Relaxed structures: Pm-3m ScRh3(100) on Fm-3m VN(100)

5 cells of ScRh3(100) on 9 of VN(100), with [02-1] along [011]; the film is strained by −0.1% and −0.1% in the plane and +0.1% along its normal. The learned potential PET-MAD placed the film on the substrate, for up to three pairs of terminations. DFT then relaxed up to 6 Å on each side of the interface, with the rest of the substrate held and the rest of the film rigid, and the same atoms of each slab alone.

The interface (54 N, 45 Rh, 15 Sc and 54 V atoms), relaxed in r2SCAN+rVV10:
168
Lattice="8.6962 0 0 0 8.6962 0 0 0 35.84" pbc="T T F"
N 0.005 0.003 6.881
N 2.903 0.003 6.881
N 5.802 0.003 6.881
N 0.005 2.902 6.881
N 2.903 2.902 6.881
N 5.802 2.902 6.881
N 0.005 5.801 6.881
N 2.903 5.801 6.881
N 5.802 5.801 6.881
V 1.45 1.45 7.13
V 4.349 1.45 7.13
V 7.247 1.45 7.13
V 1.45 4.349 7.13
V 4.349 4.349 7.13
V 7.247 4.349 7.13
V 1.45 7.248 7.13
V 4.349 7.248 7.13
V 7.247 7.248 7.13
V 0.002 2.895 8.931
V 2.901 2.895 8.931
V 5.8 2.895 8.931
V 0.002 5.794 8.931
V 2.901 5.794 8.931
V 5.8 5.794 8.931
V 0.002 8.693 8.931
V 2.901 8.693 8.931
V 5.8 8.693 8.931
N 1.453 1.447 9.042
N 4.352 1.447 9.042
N 7.251 1.447 9.042
N 1.453 4.346 9.042
N 4.352 4.346 9.042
N 7.251 4.346 9.042
N 1.453 7.245 9.042
N 4.352 7.245 9.042
N 7.251 7.245 9.042
N 0 0 11.077
N 2.899 0 11.077
N 5.798 0 11.077
V 1.449 1.449 11.077
V 4.348 1.449 11.077
V 7.247 1.449 11.077
N 0 2.899 11.077
N 2.899 2.899 11.077
N 5.798 2.899 11.077
V 1.449 4.348 11.077
V 4.348 4.348 11.077
V 7.247 4.348 11.077
N 0 5.798 11.077
N 2.899 5.798 11.077
N 5.798 5.798 11.077
V 1.449 7.247 11.077
V 4.348 7.247 11.077
V 7.247 7.247 11.077
V 5.767 2.907 13.047
N 1.336 4.344 13.047
V 5.592 0.005 13.071
V 0.009 0.193 13.079
N 7.15 1.422 13.131
N 1.596 1.45 13.05
N 4.303 1.544 13.136
V 0.008 2.693 13.127
V 2.926 3.08 13.148
N 7.301 4.233 13.108
N 4.436 4.417 13.084
V 2.877 5.658 13.14
V 6.027 5.782 13.082
V 8.517 5.812 13.071
N 4.358 7.11 13.061
N 1.449 7.243 13.061
N 7.247 7.37 13.102
V 3.083 8.667 13.074
V 1.31 1.503 14.977
V 1.519 4.366 14.985
V 1.533 7.188 15.01
V 4.347 7.304 15.045
N 2.856 0.016 15.123
N 5.804 0.01 15.113
N 5.782 2.927 15.149
V 4.241 4.267 15.073
V 7.27 4.475 15.124
N 5.767 5.799 15.11
V 7.259 7.218 15.141
N 0.016 8.685 15.127
V 4.325 1.429 15.191
V 7.245 1.479 15.207
N 2.837 2.847 15.222
N 8.663 2.963 15.188
N 0.051 5.823 15.163
N 2.939 5.785 15.239
V 5.808 0.019 17.12
V 8.531 0.248 17.072
V 5.549 2.748 17.087
V 5.972 5.952 17.058
V 3.031 8.464 17.059
N 1.343 1.447 17.177
V 2.679 2.827 17.237
V 8.583 3.015 17.161
N 4.346 4.282 17.19
N 1.435 4.369 17.165
N 7.227 4.439 17.206
V 0.165 5.894 17.182
N 4.426 7.18 17.159
N 1.518 7.266 17.198
N 4.225 1.361 17.318
N 7.12 1.559 17.332
V 2.992 5.683 17.342
N 7.329 7.345 17.268
Rh 0.742 1.621 19.205
Rh 4.156 3.639 19.194
Rh 1.43 4.372 19.195
Rh 7.391 5.092 19.205
Rh 2.13 7.12 19.217
Rh 8.181 7.643 19.245
Rh 3.373 1.051 19.257
Rh 6.768 2.485 19.282
Rh 4.811 6.23 19.307
Rh 5.78 0.013 19.563
Rh 2.337 2.67 21.197
Sc 8.422 3.475 21.213
Sc 3.132 5.27 21.214
Rh 0.526 6.076 21.208
Sc 1.423 0.029 21.296
Rh 7.581 0.863 21.266
Sc 4.925 1.84 21.312
Rh 5.778 4.379 21.256
Sc 6.648 6.91 21.329
Rh 3.977 7.883 21.268
Rh 5.779 0.026 23.167
Rh 3.169 0.906 23.184
Rh 0.584 1.778 23.171
Rh 6.677 2.634 23.171
Rh 4.035 3.521 23.193
Rh 1.434 4.37 23.177
Rh 7.527 5.219 23.195
Rh 4.883 6.112 23.176
Rh 2.277 6.97 23.17
Rh 8.392 7.841 23.191
Sc 1.432 0.025 25.106
Rh 7.519 0.892 25.123
Sc 4.91 1.764 25.106
Rh 2.302 2.631 25.123
Sc 8.389 3.503 25.106
Rh 5.78 4.371 25.123
Sc 3.171 5.242 25.106
Rh 0.562 6.11 25.123
Sc 6.649 6.982 25.106
Rh 4.041 7.849 25.123
Rh 5.781 0.022 27.052
Rh 3.174 0.892 27.052
Rh 0.563 1.762 27.052
Rh 6.653 2.631 27.052
Rh 4.042 3.501 27.052
Rh 1.435 4.37 27.052
Rh 7.52 5.24 27.052
Rh 4.914 6.11 27.052
Rh 2.303 6.979 27.052
Rh 8.392 7.849 27.052
Rh 7.524 0.892 28.936
Rh 2.306 2.631 28.936
Rh 5.785 4.37 28.936
Rh 0.567 6.11 28.936
Rh 4.045 7.849 28.936
Sc 1.437 0.022 28.963
Sc 4.916 1.761 28.963
Sc 8.394 3.501 28.963
Sc 3.176 5.24 28.963
Sc 6.655 6.979 28.963

The strained slab of Pm-3m ScRh3(100) alone (45 Rh and 15 Sc atoms), relaxed in r2SCAN+rVV10:
60
Lattice="8.6962 0 0 0 8.6962 0 0 0 23.04" pbc="T T F"
Rh 5.802 0.053 6.73
Rh 3.193 0.923 6.73
Rh 0.584 1.792 6.73
Rh 6.672 2.662 6.73
Rh 4.063 3.532 6.73
Rh 1.454 4.401 6.73
Rh 7.541 5.271 6.73
Rh 4.932 6.141 6.73
Rh 2.323 7.01 6.73
Rh 8.411 7.88 6.73
Sc 1.454 0.053 8.585
Rh 7.541 0.923 8.621
Sc 4.932 1.793 8.585
Rh 2.324 2.662 8.621
Sc 8.411 3.532 8.585
Rh 5.802 4.401 8.621
Sc 3.193 5.271 8.585
Rh 0.584 6.141 8.621
Sc 6.672 7.01 8.585
Rh 4.063 7.88 8.621
Rh 5.802 0.053 10.525
Rh 3.193 0.923 10.525
Rh 0.584 1.793 10.525
Rh 6.672 2.662 10.525
Rh 4.062 3.532 10.525
Rh 1.454 4.401 10.525
Rh 7.541 5.271 10.525
Rh 4.932 6.14 10.525
Rh 2.323 7.01 10.525
Rh 8.411 7.88 10.525
Sc 1.453 0.055 12.449
Sc 4.931 1.794 12.449
Sc 8.41 3.533 12.449
Sc 3.192 5.272 12.449
Sc 6.671 7.012 12.449
Rh 7.541 0.922 12.466
Rh 2.323 2.662 12.466
Rh 5.801 4.401 12.466
Rh 0.584 6.14 12.466
Rh 4.062 7.879 12.466
Rh 5.802 0.052 14.395
Rh 3.196 0.922 14.396
Rh 0.585 1.792 14.395
Rh 6.674 2.661 14.396
Rh 4.063 3.531 14.395
Rh 1.456 4.4 14.396
Rh 7.542 5.27 14.395
Rh 4.935 6.14 14.396
Rh 2.324 7.01 14.395
Rh 8.413 7.879 14.396
Sc 1.458 0.052 16.306
Rh 7.545 0.922 16.28
Sc 4.937 1.791 16.306
Rh 2.327 2.661 16.28
Sc 8.415 3.531 16.306
Rh 5.806 4.4 16.28
Sc 3.198 5.27 16.306
Rh 0.588 6.14 16.28
Sc 6.676 7.009 16.306
Rh 4.067 7.879 16.28

The interface (54 N, 45 Rh, 15 Sc and 54 V atoms), relaxed in r2SCAN+rVV10:
168
Lattice="8.6962 0 0 0 8.6962 0 0 0 35.84" pbc="T T F"
N 0.005 0.003 6.835
N 2.903 0.003 6.835
N 5.802 0.003 6.835
N 0.005 2.902 6.835
N 2.903 2.902 6.835
N 5.802 2.902 6.835
N 0.005 5.801 6.835
N 2.903 5.801 6.835
N 5.802 5.801 6.835
V 1.45 1.45 7.083
V 4.349 1.45 7.083
V 7.247 1.45 7.083
V 1.45 4.349 7.083
V 4.349 4.349 7.083
V 7.247 4.349 7.083
V 1.45 7.248 7.083
V 4.349 7.248 7.083
V 7.247 7.248 7.083
V 0.002 2.895 8.884
V 2.901 2.895 8.884
V 5.8 2.895 8.884
V 0.002 5.794 8.884
V 2.901 5.794 8.884
V 5.8 5.794 8.884
V 0.002 8.693 8.884
V 2.901 8.693 8.884
V 5.8 8.693 8.884
N 1.453 1.447 8.996
N 4.352 1.447 8.996
N 7.251 1.447 8.996
N 1.453 4.346 8.996
N 4.352 4.346 8.996
N 7.251 4.346 8.996
N 1.453 7.245 8.996
N 4.352 7.245 8.996
N 7.251 7.245 8.996
N 0 0 11.03
N 2.899 0 11.03
N 5.798 0 11.03
V 1.449 1.449 11.03
V 4.348 1.449 11.03
V 7.247 1.449 11.03
N 0 2.899 11.03
N 2.899 2.899 11.03
N 5.798 2.899 11.03
V 1.449 4.348 11.03
V 4.348 4.348 11.03
V 7.247 4.348 11.03
N 0 5.798 11.03
N 2.899 5.798 11.03
N 5.798 5.798 11.03
V 1.449 7.247 11.03
V 4.348 7.247 11.03
V 7.247 7.247 11.03
V 5.625 0.017 13.01
N 7.25 1.448 13.034
N 4.331 1.552 13.042
V 0.179 2.889 13.03
V 2.655 2.908 12.986
V 5.809 3.067 13.01
V 5.784 5.567 12.995
V 2.961 5.802 12.99
V 8.695 6 13.039
N 7.109 7.232 13.028
V 8.675 8.489 13.008
N 1.45 1.324 13.059
N 4.248 4.281 13.079
N 7.355 4.348 13.101
N 1.412 4.465 13.072
N 4.404 7.155 13.081
N 1.55 7.27 13.079
V 3.074 8.672 13.067
V 7.221 1.5 15.047
N 2.889 2.911 15.045
V 7.311 7.187 14.995
N 5.821 0.021 15.056
V 1.427 1.402 15.119
V 4.253 1.416 15.06
N 5.773 2.89 15.079
N 8.688 2.887 15.082
V 1.433 4.313 15.103
V 4.445 4.384 15.114
N 0.024 5.77 15.104
N 2.931 5.766 15.091
N 5.821 5.834 15.086
V 4.342 7.325 15.131
N 2.886 8.688 15.132
N 8.67 8.681 15.052
V 7.229 4.337 15.198
V 1.509 7.221 15.157
V 5.61 0.294 16.962
V 2.623 2.688 16.961
V 8.565 2.83 17.038
V 5.798 3.062 17.043
V 3.215 5.986 17.001
V 0.2 8.388 16.968
V 0.075 5.641 17.062
V 5.997 5.819 17.054
N 1.328 1.281 17.217
N 4.209 1.573 17.183
N 1.626 7.104 17.242
N 7.36 7.226 17.243
N 4.505 7.397 17.225
N 7.166 1.448 17.261
N 1.47 4.243 17.27
N 7.292 4.335 17.299
N 4.38 4.429 17.279
V 2.915 8.688 17.668
Rh 6.535 1.606 19.249
Rh 7.981 7.069 19.247
Rh 1.296 3.613 19.255
Rh 4.55 5.07 19.265
Sc 0.401 1.049 19.466
Sc 3.979 2.509 19.459
Sc 7.27 4.334 19.524
Sc 1.857 6.177 19.484
Sc 5.421 7.633 19.471
Rh 2.913 8.693 19.835
Rh 4.774 0.868 21.338
Rh 2.04 1.859 21.334
Rh 2.92 4.34 21.337
Rh 3.786 6.831 21.342
Rh 1.048 7.818 21.336
Rh 7.258 8.685 21.34
Rh 8.144 2.612 21.364
Rh 5.54 3.455 21.366
Rh 0.289 5.221 21.364
Rh 6.379 6.061 21.362
Sc 0.321 0.87 23.296
Rh 6.415 1.727 23.322
Sc 3.79 2.586 23.296
Rh 1.178 3.493 23.321
Sc 7.263 4.34 23.299
Rh 4.65 5.185 23.322
Sc 2.035 6.093 23.295
Rh 8.108 6.953 23.322
Sc 5.508 7.809 23.296
Rh 2.914 8.689 23.267
Rh 4.653 0.863 25.241
Rh 2.044 1.731 25.241
Rh 8.131 2.602 25.241
Rh 5.523 3.47 25.241
Rh 2.913 4.341 25.241
Rh 0.305 5.209 25.241
Rh 6.392 6.08 25.241
Rh 3.783 6.949 25.241
Rh 1.174 7.82 25.241
Rh 7.262 8.688 25.241
Sc 0.306 0.866 27.163
Rh 6.392 1.732 27.188
Sc 3.785 2.605 27.163
Rh 1.174 3.472 27.188
Sc 7.263 4.345 27.163
Rh 4.652 5.211 27.188
Sc 2.045 6.084 27.163
Rh 8.131 6.95 27.188
Sc 5.524 7.823 27.163
Rh 2.913 8.689 27.188
Rh 4.652 0.861 29.016
Rh 2.048 1.726 29.017
Rh 8.131 2.601 29.016
Rh 5.526 3.465 29.017
Rh 2.913 4.34 29.016
Rh 0.309 5.204 29.017
Rh 6.392 6.079 29.016
Rh 3.787 6.944 29.017
Rh 1.174 7.818 29.016
Rh 7.266 8.683 29.017

The strained slab of Pm-3m ScRh3(100) alone (45 Rh and 15 Sc atoms), relaxed in r2SCAN+rVV10:
60
Lattice="8.6962 0 0 0 8.6962 0 0 0 23.04" pbc="T T F"
Sc 0.302 0.891 6.701
Sc 3.78 2.63 6.701
Sc 7.258 4.37 6.701
Sc 2.041 6.109 6.701
Sc 5.52 7.848 6.701
Rh 2.911 0.021 6.818
Rh 6.389 1.76 6.818
Rh 1.171 3.5 6.818
Rh 4.65 5.239 6.818
Rh 8.129 6.978 6.818
Rh 7.259 0.021 8.655
Rh 4.65 0.891 8.655
Rh 2.041 1.76 8.655
Rh 8.128 2.63 8.655
Rh 5.519 3.5 8.655
Rh 2.91 4.369 8.655
Rh 0.302 5.239 8.655
Rh 6.389 6.109 8.655
Rh 3.78 6.978 8.655
Rh 1.171 7.848 8.655
Rh 2.911 0.021 10.622
Sc 0.301 0.891 10.586
Rh 6.389 1.76 10.622
Sc 3.78 2.63 10.586
Rh 1.171 3.499 10.622
Sc 7.258 4.369 10.586
Rh 4.65 5.239 10.622
Sc 2.041 6.109 10.587
Rh 8.128 6.978 10.622
Sc 5.519 7.848 10.587
Rh 7.258 0.021 12.53
Rh 4.649 0.892 12.53
Rh 2.041 1.76 12.53
Rh 8.128 2.631 12.53
Rh 5.519 3.499 12.53
Rh 2.91 4.37 12.53
Rh 0.301 5.238 12.53
Rh 6.388 6.11 12.53
Rh 3.78 6.978 12.53
Rh 1.171 7.849 12.53
Rh 2.91 0.022 14.477
Sc 0.303 0.895 14.452
Rh 6.388 1.762 14.477
Sc 3.781 2.634 14.452
Rh 1.171 3.501 14.477
Sc 7.26 4.374 14.452
Rh 4.649 5.24 14.477
Sc 2.042 6.113 14.452
Rh 8.128 6.979 14.477
Sc 5.521 7.852 14.452
Rh 7.262 0.016 16.306
Rh 4.649 0.89 16.305
Rh 2.045 1.755 16.306
Rh 8.127 2.63 16.305
Rh 5.523 3.494 16.306
Rh 2.91 4.369 16.305
Rh 0.305 5.234 16.306
Rh 6.388 6.108 16.305
Rh 3.784 6.973 16.306
Rh 1.171 7.848 16.305
